Relaxed structures from a DFT study of an adlayer of atomic O on N-terminated ε-TaN(10-11)

They can include metastable forms and reference structures, such as a clean host or a free molecule. Learned potentials proposed many of the starting structures, and made any amorphous part.

A slab (N48OTa48), relaxed in rev-vdW-DF2 with the first 56 atoms held:
97
Lattice="10.7408 0 0 0 10.4199 0 0 0 25" pbc="T T F"
N 3.712 1.023 6
N 9.083 3.628 6
N 3.712 6.233 6
N 9.083 8.838 6
Ta 5.541 0 6.553
Ta 0.17 2.605 6.553
Ta 5.541 5.21 6.553
Ta 0.17 7.815 6.553
Ta 2.224 0 6.961
N 7.594 0.559 6.961
Ta 7.594 2.605 6.961
N 2.224 3.164 6.961
Ta 2.224 5.21 6.961
N 7.594 5.769 6.961
Ta 7.594 7.815 6.961
N 2.224 8.374 6.961
Ta 9.648 0 7.369
Ta 4.277 2.605 7.369
Ta 9.648 5.21 7.369
Ta 4.277 7.815 7.369
N 0.735 1.023 7.922
N 6.106 3.628 7.922
N 0.735 6.233 7.922
N 6.106 8.838 7.922
N 5.292 1.023 8.447
N 10.662 3.628 8.447
N 5.292 6.233 8.447
N 10.662 8.838 8.447
Ta 7.12 0 9
Ta 1.75 2.605 9
Ta 7.12 5.21 9
Ta 1.75 7.815 9
Ta 3.803 0 9.408
N 9.174 0.559 9.408
Ta 9.174 2.605 9.408
N 3.803 3.164 9.408
Ta 3.803 5.21 9.408
N 9.174 5.769 9.408
Ta 9.174 7.815 9.408
N 3.803 8.374 9.408
Ta 0.486 0 9.816
Ta 5.857 2.605 9.816
Ta 0.486 5.21 9.816
Ta 5.857 7.815 9.816
N 2.315 1.023 10.369
N 7.685 3.628 10.369
N 2.315 6.233 10.369
N 7.685 8.838 10.369
N 6.872 1.023 10.894
N 1.501 3.628 10.894
N 6.872 6.233 10.894
N 1.501 8.838 10.894
Ta 8.7 0 11.447
Ta 3.33 2.605 11.447
Ta 8.7 5.21 11.447
Ta 3.33 7.815 11.447
Ta 0.02 2.592 11.846
N 5.384 3.156 11.85
Ta 5.391 5.197 11.85
N 0.017 0.552 11.864
N 0.009 5.76 11.855
Ta 0.017 7.803 11.855
N 5.37 8.364 11.877
Ta 5.388 10.405 11.864
Ta 2.075 0.007 12.272
Ta 7.441 2.608 12.259
Ta 2.069 5.209 12.267
Ta 7.417 7.81 12.274
N 3.894 1.03 12.798
N 9.277 3.627 12.791
N 3.913 6.236 12.812
N 9.264 8.841 12.802
N 8.425 1.011 13.32
N 3.044 3.604 13.315
N 8.415 6.215 13.34
N 3.017 8.8 13.35
Ta 10.362 0.034 13.938
Ta 4.983 2.615 13.913
Ta 10.348 5.227 13.935
Ta 4.942 7.81 13.999
Ta 1.441 7.789 14.246
Ta 6.894 0.014 14.252
N 1.64 0.613 14.319
Ta 1.496 2.618 14.269
N 7.013 3.193 14.309
Ta 6.863 5.196 14.263
N 1.638 5.789 14.323
N 6.986 8.411 14.327
Ta 9.101 2.638 14.593
Ta 3.74 5.18 14.597
Ta 9.09 7.854 14.593
Ta 3.714 10.417 14.665
N 5.41 0.993 15.11
N 0 3.589 15.159
N 5.367 6.125 15.179
N 10.727 8.801 15.158
O 4.275 8.845 15.614

A slab (N48OTa48), relaxed in rev-vdW-DF2 with the first 56 atoms held:
97
Lattice="10.7408 0 0 0 10.4199 0 0 0 25" pbc="T T F"
N 3.712 1.023 6
N 9.083 3.628 6
N 3.712 6.233 6
N 9.083 8.838 6
Ta 5.541 0 6.553
Ta 0.17 2.605 6.553
Ta 5.541 5.21 6.553
Ta 0.17 7.815 6.553
Ta 2.224 0 6.961
N 7.594 0.559 6.961
Ta 7.594 2.605 6.961
N 2.224 3.164 6.961
Ta 2.224 5.21 6.961
N 7.594 5.769 6.961
Ta 7.594 7.815 6.961
N 2.224 8.374 6.961
Ta 9.648 0 7.369
Ta 4.277 2.605 7.369
Ta 9.648 5.21 7.369
Ta 4.277 7.815 7.369
N 0.735 1.023 7.922
N 6.106 3.628 7.922
N 0.735 6.233 7.922
N 6.106 8.838 7.922
N 5.292 1.023 8.447
N 10.662 3.628 8.447
N 5.292 6.233 8.447
N 10.662 8.838 8.447
Ta 7.12 0 9
Ta 1.75 2.605 9
Ta 7.12 5.21 9
Ta 1.75 7.815 9
Ta 3.803 0 9.408
N 9.174 0.559 9.408
Ta 9.174 2.605 9.408
N 3.803 3.164 9.408
Ta 3.803 5.21 9.408
N 9.174 5.769 9.408
Ta 9.174 7.815 9.408
N 3.803 8.374 9.408
Ta 0.486 0 9.816
Ta 5.857 2.605 9.816
Ta 0.486 5.21 9.816
Ta 5.857 7.815 9.816
N 2.315 1.023 10.369
N 7.685 3.628 10.369
N 2.315 6.233 10.369
N 7.685 8.838 10.369
N 6.872 1.023 10.894
N 1.501 3.628 10.894
N 6.872 6.233 10.894
N 1.501 8.838 10.894
Ta 8.7 0 11.447
Ta 3.33 2.605 11.447
Ta 8.7 5.21 11.447
Ta 3.33 7.815 11.447
Ta 0.012 2.6 11.842
Ta 5.398 5.184 11.85
N 5.382 8.375 11.837
Ta 5.38 0 11.854
N 0.015 0.559 11.854
N 5.38 3.142 11.864
N 0.013 5.774 11.866
Ta 0.024 7.811 11.864
Ta 2.072 0.005 12.26
Ta 7.433 2.595 12.267
Ta 2.067 5.217 12.278
Ta 7.439 7.817 12.272
N 3.877 1.028 12.809
N 9.27 3.631 12.796
N 3.915 6.217 12.784
N 9.276 8.841 12.802
N 8.405 0.999 13.337
N 3.043 3.608 13.332
N 8.416 6.204 13.345
N 3.077 8.792 13.308
Ta 10.348 0.025 13.939
Ta 4.958 2.572 13.943
Ta 10.359 5.256 13.946
Ta 5.021 7.77 13.878
Ta 6.826 0.003 14.27
N 1.594 0.629 14.26
Ta 1.479 2.627 14.254
N 6.989 3.157 14.326
Ta 6.883 5.169 14.265
N 7.01 8.412 14.332
N 1.668 5.848 14.363
Ta 1.571 7.876 14.429
Ta 9.093 2.644 14.593
Ta 3.747 5.211 14.59
Ta 9.117 7.854 14.604
Ta 3.592 10.323 14.71
N 5.389 6.174 15.143
N 5.307 0.901 15.168
N 10.736 3.595 15.157
N 10.703 8.843 15.191
O 2.83 8.948 15.8

A slab (N48O4Ta48), relaxed in rev-vdW-DF2 with the first 56 atoms held:
100
Lattice="10.7408 0 0 0 10.4199 0 0 0 25" pbc="T T F"
N 3.712 1.023 6
N 9.083 3.628 6
N 3.712 6.233 6
N 9.083 8.838 6
Ta 5.541 0 6.553
Ta 0.17 2.605 6.553
Ta 5.541 5.21 6.553
Ta 0.17 7.815 6.553
Ta 2.224 0 6.961
N 7.594 0.559 6.961
Ta 7.594 2.605 6.961
N 2.224 3.164 6.961
Ta 2.224 5.21 6.961
N 7.594 5.769 6.961
Ta 7.594 7.815 6.961
N 2.224 8.374 6.961
Ta 9.648 0 7.369
Ta 4.277 2.605 7.369
Ta 9.648 5.21 7.369
Ta 4.277 7.815 7.369
N 0.735 1.023 7.922
N 6.106 3.628 7.922
N 0.735 6.233 7.922
N 6.106 8.838 7.922
N 5.292 1.023 8.447
N 10.662 3.628 8.447
N 5.292 6.233 8.447
N 10.662 8.838 8.447
Ta 7.12 0 9
Ta 1.75 2.605 9
Ta 7.12 5.21 9
Ta 1.75 7.815 9
Ta 3.803 0 9.408
N 9.174 0.559 9.408
Ta 9.174 2.605 9.408
N 3.803 3.164 9.408
Ta 3.803 5.21 9.408
N 9.174 5.769 9.408
Ta 9.174 7.815 9.408
N 3.803 8.374 9.408
Ta 0.486 0 9.816
Ta 5.857 2.605 9.816
Ta 0.486 5.21 9.816
Ta 5.857 7.815 9.816
N 2.315 1.023 10.369
N 7.685 3.628 10.369
N 2.315 6.233 10.369
N 7.685 8.838 10.369
N 6.872 1.023 10.894
N 1.501 3.628 10.894
N 6.872 6.233 10.894
N 1.501 8.838 10.894
Ta 8.7 0 11.447
Ta 3.33 2.605 11.447
Ta 8.7 5.21 11.447
Ta 3.33 7.815 11.447
Ta 5.369 0.01 11.844
N 0.022 5.779 11.844
N 5.391 8.381 11.825
N 0.005 0.543 11.875
Ta 0.013 2.59 11.856
N 5.379 3.154 11.894
Ta 5.395 5.194 11.87
Ta 0.014 7.821 11.859
Ta 7.423 2.612 12.297
Ta 2.076 5.236 12.284
Ta 7.456 7.828 12.251
Ta 2.056 10.413 12.271
N 3.877 1.041 12.825
N 9.26 3.629 12.792
N 3.905 6.233 12.788
N 9.272 8.854 12.82
N 3.029 3.592 13.34
N 8.454 6.191 13.285
N 3.067 8.786 13.303
N 8.383 0.987 13.353
Ta 10.396 5.185 13.873
Ta 5.017 7.767 13.857
Ta 4.945 2.56 14.014
Ta 10.283 10.362 14.025
Ta 1.479 2.587 14.206
Ta 6.767 10.412 14.218
N 1.568 0.586 14.264
N 6.989 8.425 14.251
N 7.019 3.235 14.368
Ta 6.983 5.268 14.411
N 1.694 5.865 14.363
Ta 1.526 7.878 14.423
Ta 9.088 2.579 14.656
Ta 3.747 5.177 14.661
Ta 8.993 7.694 14.699
Ta 3.584 10.274 14.722
N 0.029 3.597 15.106
N 5.368 6.24 15.143
N 5.285 0.833 15.2
N 10.642 8.706 15.23
O 9.653 1.027 15.616
O 4.287 3.612 15.618
O 8.248 6.272 15.769
O 2.794 8.916 15.801

A slab (N48O4Ta48), relaxed in rev-vdW-DF2 with the first 56 atoms held:
100
Lattice="10.7408 0 0 0 10.4199 0 0 0 25" pbc="T T F"
N 3.712 1.023 6
N 9.083 3.628 6
N 3.712 6.233 6
N 9.083 8.838 6
Ta 5.541 0 6.553
Ta 0.17 2.605 6.553
Ta 5.541 5.21 6.553
Ta 0.17 7.815 6.553
Ta 2.224 0 6.961
N 7.594 0.559 6.961
Ta 7.594 2.605 6.961
N 2.224 3.164 6.961
Ta 2.224 5.21 6.961
N 7.594 5.769 6.961
Ta 7.594 7.815 6.961
N 2.224 8.374 6.961
Ta 9.648 0 7.369
Ta 4.277 2.605 7.369
Ta 9.648 5.21 7.369
Ta 4.277 7.815 7.369
N 0.735 1.023 7.922
N 6.106 3.628 7.922
N 0.735 6.233 7.922
N 6.106 8.838 7.922
N 5.292 1.023 8.447
N 10.662 3.628 8.447
N 5.292 6.233 8.447
N 10.662 8.838 8.447
Ta 7.12 0 9
Ta 1.75 2.605 9
Ta 7.12 5.21 9
Ta 1.75 7.815 9
Ta 3.803 0 9.408
N 9.174 0.559 9.408
Ta 9.174 2.605 9.408
N 3.803 3.164 9.408
Ta 3.803 5.21 9.408
N 9.174 5.769 9.408
Ta 9.174 7.815 9.408
N 3.803 8.374 9.408
Ta 0.486 0 9.816
Ta 5.857 2.605 9.816
Ta 0.486 5.21 9.816
Ta 5.857 7.815 9.816
N 2.315 1.023 10.369
N 7.685 3.628 10.369
N 2.315 6.233 10.369
N 7.685 8.838 10.369
N 6.872 1.023 10.894
N 1.501 3.628 10.894
N 6.872 6.233 10.894
N 1.501 8.838 10.894
Ta 8.7 0 11.447
Ta 3.33 2.605 11.447
Ta 8.7 5.21 11.447
Ta 3.33 7.815 11.447
N 0.008 0.546 11.872
Ta 0.015 2.59 11.858
N 5.378 3.151 11.871
Ta 5.385 5.195 11.859
N 0.008 5.756 11.872
Ta 0.015 7.8 11.858
N 5.378 8.361 11.872
Ta 5.385 10.405 11.859
Ta 2.061 0.01 12.272
Ta 7.432 2.615 12.272
Ta 2.061 5.221 12.272
Ta 7.432 7.825 12.272
N 3.898 1.039 12.811
N 9.269 3.644 12.81
N 3.899 6.249 12.811
N 9.269 8.854 12.81
N 8.403 0.998 13.326
N 3.033 3.603 13.326
N 8.403 6.208 13.326
N 3.032 8.813 13.326
Ta 4.951 2.581 13.979
Ta 10.321 5.186 13.98
Ta 4.952 7.792 13.979
Ta 10.321 10.397 13.98
Ta 1.477 2.599 14.216
Ta 6.847 5.204 14.216
Ta 1.476 7.809 14.215
Ta 6.847 10.414 14.216
N 1.631 0.597 14.312
N 7.002 3.202 14.311
N 1.632 5.808 14.312
N 7.002 8.412 14.312
Ta 9.072 2.555 14.663
Ta 3.702 5.159 14.664
Ta 9.073 7.765 14.664
Ta 3.702 10.37 14.664
N 5.385 0.929 15.136
N 0.015 3.535 15.135
N 5.386 6.139 15.136
N 0.016 8.745 15.135
O 9.621 0.991 15.608
O 4.25 3.595 15.61
O 9.622 6.202 15.61
O 4.251 8.805 15.608

A slab (N48O4Ta48), relaxed in rev-vdW-DF2 with the first 56 atoms held:
100
Lattice="10.7408 0 0 0 10.4199 0 0 0 25" pbc="T T F"
N 3.712 1.023 6
N 9.083 3.628 6
N 3.712 6.233 6
N 9.083 8.838 6
Ta 5.541 0 6.553
Ta 0.17 2.605 6.553
Ta 5.541 5.21 6.553
Ta 0.17 7.815 6.553
Ta 2.224 0 6.961
N 7.594 0.559 6.961
Ta 7.594 2.605 6.961
N 2.224 3.164 6.961
Ta 2.224 5.21 6.961
N 7.594 5.769 6.961
Ta 7.594 7.815 6.961
N 2.224 8.374 6.961
Ta 9.648 0 7.369
Ta 4.277 2.605 7.369
Ta 9.648 5.21 7.369
Ta 4.277 7.815 7.369
N 0.735 1.023 7.922
N 6.106 3.628 7.922
N 0.735 6.233 7.922
N 6.106 8.838 7.922
N 5.292 1.023 8.447
N 10.662 3.628 8.447
N 5.292 6.233 8.447
N 10.662 8.838 8.447
Ta 7.12 0 9
Ta 1.75 2.605 9
Ta 7.12 5.21 9
Ta 1.75 7.815 9
Ta 3.803 0 9.408
N 9.174 0.559 9.408
Ta 9.174 2.605 9.408
N 3.803 3.164 9.408
Ta 3.803 5.21 9.408
N 9.174 5.769 9.408
Ta 9.174 7.815 9.408
N 3.803 8.374 9.408
Ta 0.486 0 9.816
Ta 5.857 2.605 9.816
Ta 0.486 5.21 9.816
Ta 5.857 7.815 9.816
N 2.315 1.023 10.369
N 7.685 3.628 10.369
N 2.315 6.233 10.369
N 7.685 8.838 10.369
N 6.872 1.023 10.894
N 1.501 3.628 10.894
N 6.872 6.233 10.894
N 1.501 8.838 10.894
Ta 8.7 0 11.447
Ta 3.33 2.605 11.447
Ta 8.7 5.21 11.447
Ta 3.33 7.815 11.447
Ta 5.375 0.003 11.847
N 5.391 8.371 11.83
N 0.009 0.555 11.864
Ta 0.008 2.599 11.854
N 5.375 3.141 11.884
Ta 5.391 5.188 11.86
N 0.013 5.771 11.88
Ta 0.022 7.809 11.871
Ta 2.064 0.002 12.262
Ta 7.425 2.6 12.282
Ta 2.06 5.231 12.286
Ta 7.455 7.832 12.266
N 3.885 1.043 12.82
N 9.261 3.644 12.813
N 3.896 6.232 12.788
N 9.283 8.857 12.811
N 8.382 0.982 13.34
N 3.035 3.607 13.336
N 8.399 6.193 13.328
N 3.091 8.8 13.294
Ta 5.029 7.774 13.859
Ta 4.931 2.545 14.011
Ta 10.336 5.206 13.981
Ta 10.314 10.403 13.983
N 1.587 0.608 14.249
Ta 1.469 2.607 14.2
Ta 6.857 5.183 14.219
Ta 6.771 10.407 14.227
N 6.985 3.176 14.323
N 7.036 8.422 14.316
N 1.668 5.863 14.356
Ta 1.582 7.889 14.403
Ta 9.073 2.554 14.666
Ta 3.719 5.182 14.652
Ta 9.1 7.761 14.672
Ta 3.596 10.284 14.715
N 0.015 3.538 15.131
N 5.398 6.196 15.106
N 5.291 0.839 15.202
N 10.717 8.786 15.177
O 9.63 0.995 15.61
O 4.278 3.616 15.608
O 9.632 6.195 15.617
O 2.812 8.927 15.799

A slab (N48O4Ta48), relaxed in rev-vdW-DF2 with the first 56 atoms held:
100
Lattice="10.7408 0 0 0 10.4199 0 0 0 25" pbc="T T F"
N 3.712 1.023 6
N 9.083 3.628 6
N 3.712 6.233 6
N 9.083 8.838 6
Ta 5.541 0 6.553
Ta 0.17 2.605 6.553
Ta 5.541 5.21 6.553
Ta 0.17 7.815 6.553
Ta 2.224 0 6.961
N 7.594 0.559 6.961
Ta 7.594 2.605 6.961
N 2.224 3.164 6.961
Ta 2.224 5.21 6.961
N 7.594 5.769 6.961
Ta 7.594 7.815 6.961
N 2.224 8.374 6.961
Ta 9.648 0 7.369
Ta 4.277 2.605 7.369
Ta 9.648 5.21 7.369
Ta 4.277 7.815 7.369
N 0.735 1.023 7.922
N 6.106 3.628 7.922
N 0.735 6.233 7.922
N 6.106 8.838 7.922
N 5.292 1.023 8.447
N 10.662 3.628 8.447
N 5.292 6.233 8.447
N 10.662 8.838 8.447
Ta 7.12 0 9
Ta 1.75 2.605 9
Ta 7.12 5.21 9
Ta 1.75 7.815 9
Ta 3.803 0 9.408
N 9.174 0.559 9.408
Ta 9.174 2.605 9.408
N 3.803 3.164 9.408
Ta 3.803 5.21 9.408
N 9.174 5.769 9.408
Ta 9.174 7.815 9.408
N 3.803 8.374 9.408
Ta 0.486 0 9.816
Ta 5.857 2.605 9.816
Ta 0.486 5.21 9.816
Ta 5.857 7.815 9.816
N 2.315 1.023 10.369
N 7.685 3.628 10.369
N 2.315 6.233 10.369
N 7.685 8.838 10.369
N 6.872 1.023 10.894
N 1.501 3.628 10.894
N 6.872 6.233 10.894
N 1.501 8.838 10.894
Ta 8.7 0 11.447
Ta 3.33 2.605 11.447
Ta 8.7 5.21 11.447
Ta 3.33 7.815 11.447
N 5.387 3.147 11.848
Ta 5.383 5.2 11.846
N 5.387 8.357 11.848
Ta 5.383 10.41 11.846
N 0.013 0.57 11.873
Ta 0.016 2.608 11.868
N 0.013 5.78 11.874
Ta 0.016 7.818 11.868
Ta 2.061 0.015 12.272
Ta 7.445 2.61 12.279
Ta 2.061 5.225 12.272
Ta 7.445 7.82 12.279
N 3.885 1.023 12.795
N 9.276 3.651 12.815
N 3.885 6.232 12.795
N 9.276 8.861 12.815
N 8.381 0.972 13.345
N 3.092 3.597 13.289
N 8.381 6.181 13.345
N 3.092 8.806 13.289
Ta 5.001 2.512 13.888
Ta 5 7.722 13.888
Ta 10.331 0.005 13.987
Ta 10.331 5.215 13.987
Ta 6.793 5.174 14.226
Ta 6.793 10.384 14.226
N 1.622 0.668 14.288
N 7.011 3.184 14.336
N 1.622 5.878 14.288
N 7.012 8.394 14.336
Ta 1.582 2.687 14.383
Ta 1.582 7.896 14.384
Ta 9.106 2.559 14.675
Ta 3.606 5.094 14.698
Ta 9.106 7.769 14.675
Ta 3.606 10.303 14.699
N 5.304 0.891 15.166
N 10.731 3.586 15.171
N 5.304 6.101 15.165
N 10.731 8.796 15.172
O 9.65 1.002 15.62
O 9.652 6.212 15.62
O 2.871 3.698 15.774
O 2.87 8.908 15.774

A slab (N48O6Ta48), relaxed in rev-vdW-DF2 with the first 56 atoms held:
102
Lattice="10.7408 0 0 0 10.4199 0 0 0 25" pbc="T T F"
N 3.712 1.023 6
N 9.083 3.628 6
N 3.712 6.233 6
N 9.083 8.838 6
Ta 5.541 0 6.553
Ta 0.17 2.605 6.553
Ta 5.541 5.21 6.553
Ta 0.17 7.815 6.553
Ta 2.224 0 6.961
N 7.594 0.559 6.961
Ta 7.594 2.605 6.961
N 2.224 3.164 6.961
Ta 2.224 5.21 6.961
N 7.594 5.769 6.961
Ta 7.594 7.815 6.961
N 2.224 8.374 6.961
Ta 9.648 0 7.369
Ta 4.277 2.605 7.369
Ta 9.648 5.21 7.369
Ta 4.277 7.815 7.369
N 0.735 1.023 7.922
N 6.106 3.628 7.922
N 0.735 6.233 7.922
N 6.106 8.838 7.922
N 5.292 1.023 8.447
N 10.662 3.628 8.447
N 5.292 6.233 8.447
N 10.662 8.838 8.447
Ta 7.12 0 9
Ta 1.75 2.605 9
Ta 7.12 5.21 9
Ta 1.75 7.815 9
Ta 3.803 0 9.408
N 9.174 0.559 9.408
Ta 9.174 2.605 9.408
N 3.803 3.164 9.408
Ta 3.803 5.21 9.408
N 9.174 5.769 9.408
Ta 9.174 7.815 9.408
N 3.803 8.374 9.408
Ta 0.486 0 9.816
Ta 5.857 2.605 9.816
Ta 0.486 5.21 9.816
Ta 5.857 7.815 9.816
N 2.315 1.023 10.369
N 7.685 3.628 10.369
N 2.315 6.233 10.369
N 7.685 8.838 10.369
N 6.872 1.023 10.894
N 1.501 3.628 10.894
N 6.872 6.233 10.894
N 1.501 8.838 10.894
Ta 8.7 0 11.447
Ta 3.33 2.605 11.447
Ta 8.7 5.21 11.447
Ta 3.33 7.815 11.447
Ta 5.382 5.198 11.847
Ta 5.382 10.408 11.847
N 0.005 0.55 11.888
Ta 0.021 2.592 11.855
N 5.375 3.151 11.856
N 0.005 5.76 11.888
Ta 0.021 7.802 11.855
N 5.375 8.361 11.856
Ta 2.067 0.011 12.267
Ta 7.428 2.603 12.262
Ta 2.067 5.221 12.267
Ta 7.428 7.813 12.262
N 3.905 1.024 12.799
N 9.279 3.654 12.808
N 3.905 6.234 12.799
N 9.279 8.864 12.808
N 3.028 3.605 13.295
N 3.029 8.815 13.295
N 8.424 1.056 13.361
N 8.424 6.266 13.361
Ta 4.949 2.557 13.947
Ta 4.949 7.767 13.947
Ta 10.332 0.089 14.101
Ta 10.332 5.299 14.101
Ta 1.487 2.613 14.197
N 6.899 3.118 14.248
Ta 1.487 7.824 14.198
N 6.899 8.328 14.248
N 1.684 0.618 14.298
Ta 6.895 5.161 14.291
N 1.684 5.828 14.298
Ta 6.895 10.371 14.291
Ta 9.079 2.752 14.68
Ta 3.718 5.115 14.664
Ta 9.078 7.962 14.68
Ta 3.718 10.325 14.664
N 5.377 0.889 15.14
N 0.155 3.669 15.103
N 5.377 6.099 15.14
N 0.154 8.878 15.103
O 8.559 4.574 15.322
O 8.559 9.784 15.321
O 9.965 1.327 15.597
O 4.196 3.52 15.592
O 9.965 6.537 15.597
O 4.196 8.73 15.592

A slab (N48O6Ta48), relaxed in rev-vdW-DF2 with the first 56 atoms held:
102
Lattice="10.7408 0 0 0 10.4199 0 0 0 25" pbc="T T F"
N 3.712 1.023 6
N 9.083 3.628 6
N 3.712 6.233 6
N 9.083 8.838 6
Ta 5.541 0 6.553
Ta 0.17 2.605 6.553
Ta 5.541 5.21 6.553
Ta 0.17 7.815 6.553
Ta 2.224 0 6.961
N 7.594 0.559 6.961
Ta 7.594 2.605 6.961
N 2.224 3.164 6.961
Ta 2.224 5.21 6.961
N 7.594 5.769 6.961
Ta 7.594 7.815 6.961
N 2.224 8.374 6.961
Ta 9.648 0 7.369
Ta 4.277 2.605 7.369
Ta 9.648 5.21 7.369
Ta 4.277 7.815 7.369
N 0.735 1.023 7.922
N 6.106 3.628 7.922
N 0.735 6.233 7.922
N 6.106 8.838 7.922
N 5.292 1.023 8.447
N 10.662 3.628 8.447
N 5.292 6.233 8.447
N 10.662 8.838 8.447
Ta 7.12 0 9
Ta 1.75 2.605 9
Ta 7.12 5.21 9
Ta 1.75 7.815 9
Ta 3.803 0 9.408
N 9.174 0.559 9.408
Ta 9.174 2.605 9.408
N 3.803 3.164 9.408
Ta 3.803 5.21 9.408
N 9.174 5.769 9.408
Ta 9.174 7.815 9.408
N 3.803 8.374 9.408
Ta 0.486 0 9.816
Ta 5.857 2.605 9.816
Ta 0.486 5.21 9.816
Ta 5.857 7.815 9.816
N 2.315 1.023 10.369
N 7.685 3.628 10.369
N 2.315 6.233 10.369
N 7.685 8.838 10.369
N 6.872 1.023 10.894
N 1.501 3.628 10.894
N 6.872 6.233 10.894
N 1.501 8.838 10.894
Ta 8.7 0 11.447
Ta 3.33 2.605 11.447
Ta 8.7 5.21 11.447
Ta 3.33 7.815 11.447
Ta 5.36 0.011 11.846
Ta 0.02 2.583 11.835
N 0.003 0.54 11.857
N 5.389 3.151 11.882
Ta 5.399 5.19 11.86
N 0.017 5.773 11.877
Ta 0.012 7.816 11.86
N 5.374 8.378 11.853
Ta 7.43 2.598 12.281
Ta 2.067 5.237 12.272
Ta 7.433 7.834 12.26
Ta 2.058 10.408 12.254
N 3.866 1.058 12.801
N 9.288 3.603 12.793
N 3.923 6.215 12.785
N 9.269 8.86 12.793
N 8.391 0.98 13.339
N 3.072 3.627 13.297
N 8.445 6.23 13.307
N 3.034 8.822 13.328
Ta 4.937 2.57 14.003
Ta 10.372 5.112 13.981
Ta 4.97 7.724 13.973
Ta 10.282 10.351 14.02
Ta 1.563 2.541 14.142
Ta 6.748 0.022 14.216
N 1.529 0.571 14.2
N 6.924 8.465 14.22
N 6.952 3.124 14.306
N 1.571 5.776 14.295
Ta 7.084 5.2 14.447
Ta 1.575 7.854 14.497
Ta 9.101 2.59 14.694
Ta 3.739 5.216 14.694
Ta 8.95 7.741 14.732
Ta 3.53 10.32 14.753
N 0.191 3.458 15.082
N 5.516 6.125 15.115
N 5.269 0.855 15.197
N 10.645 8.713 15.216
O 8.822 4.504 15.311
O 3.393 7.143 15.259
O 9.617 1 15.609
O 4.237 3.604 15.604
O 8.065 6.701 15.933
O 2.587 9.316 15.944

A slab (N48O6Ta48), relaxed in rev-vdW-DF2 with the first 56 atoms held:
102
Lattice="10.7408 0 0 0 10.4199 0 0 0 25" pbc="T T F"
N 3.712 1.023 6
N 9.083 3.628 6
N 3.712 6.233 6
N 9.083 8.838 6
Ta 5.541 0 6.553
Ta 0.17 2.605 6.553
Ta 5.541 5.21 6.553
Ta 0.17 7.815 6.553
Ta 2.224 0 6.961
N 7.594 0.559 6.961
Ta 7.594 2.605 6.961
N 2.224 3.164 6.961
Ta 2.224 5.21 6.961
N 7.594 5.769 6.961
Ta 7.594 7.815 6.961
N 2.224 8.374 6.961
Ta 9.648 0 7.369
Ta 4.277 2.605 7.369
Ta 9.648 5.21 7.369
Ta 4.277 7.815 7.369
N 0.735 1.023 7.922
N 6.106 3.628 7.922
N 0.735 6.233 7.922
N 6.106 8.838 7.922
N 5.292 1.023 8.447
N 10.662 3.628 8.447
N 5.292 6.233 8.447
N 10.662 8.838 8.447
Ta 7.12 0 9
Ta 1.75 2.605 9
Ta 7.12 5.21 9
Ta 1.75 7.815 9
Ta 3.803 0 9.408
N 9.174 0.559 9.408
Ta 9.174 2.605 9.408
N 3.803 3.164 9.408
Ta 3.803 5.21 9.408
N 9.174 5.769 9.408
Ta 9.174 7.815 9.408
N 3.803 8.374 9.408
Ta 0.486 0 9.816
Ta 5.857 2.605 9.816
Ta 0.486 5.21 9.816
Ta 5.857 7.815 9.816
N 2.315 1.023 10.369
N 7.685 3.628 10.369
N 2.315 6.233 10.369
N 7.685 8.838 10.369
N 6.872 1.023 10.894
N 1.501 3.628 10.894
N 6.872 6.233 10.894
N 1.501 8.838 10.894
Ta 8.7 0 11.447
Ta 3.33 2.605 11.447
Ta 8.7 5.21 11.447
Ta 3.33 7.815 11.447
Ta 10.737 2.611 11.849
N 5.369 3.17 11.84
Ta 5.367 5.217 11.841
Ta 0.032 7.777 11.844
N 0.017 0.562 11.853
N 0.003 5.731 11.888
N 5.389 8.376 11.876
Ta 5.397 10.415 11.876
Ta 7.429 2.61 12.24
Ta 2.086 0.012 12.259
Ta 2.055 5.194 12.274
Ta 7.44 7.831 12.286
N 3.907 1.027 12.806
N 9.254 3.654 12.804
N 3.885 6.245 12.811
N 9.309 8.843 12.777
N 8.445 1.049 13.347
N 3.011 3.582 13.305
N 3.043 8.8 13.301
N 8.439 6.266 13.359
Ta 4.916 2.566 13.946
Ta 10.401 10.387 13.935
Ta 4.98 7.807 13.97
N 6.835 3.197 14.141
Ta 10.269 5.135 14.149
Ta 1.426 2.595 14.221
Ta 1.549 7.708 14.16
N 1.656 0.611 14.299
Ta 6.874 5.213 14.268
N 1.635 5.696 14.321
N 6.97 8.42 14.313
Ta 7.005 0.068 14.491
Ta 3.718 5.115 14.673
Ta 9.166 7.903 14.674
Ta 3.728 10.337 14.682
Ta 8.803 2.606 14.819
N 0.264 8.794 15.044
N 5.363 6.13 15.145
N 5.316 0.944 15.166
N 10.718 3.404 15.201
O 8.502 4.549 15.296
O 8.85 9.801 15.257
O 4.21 3.545 15.607
O 9.957 6.453 15.613
O 4.242 8.761 15.613
O 7.902 1.482 15.94
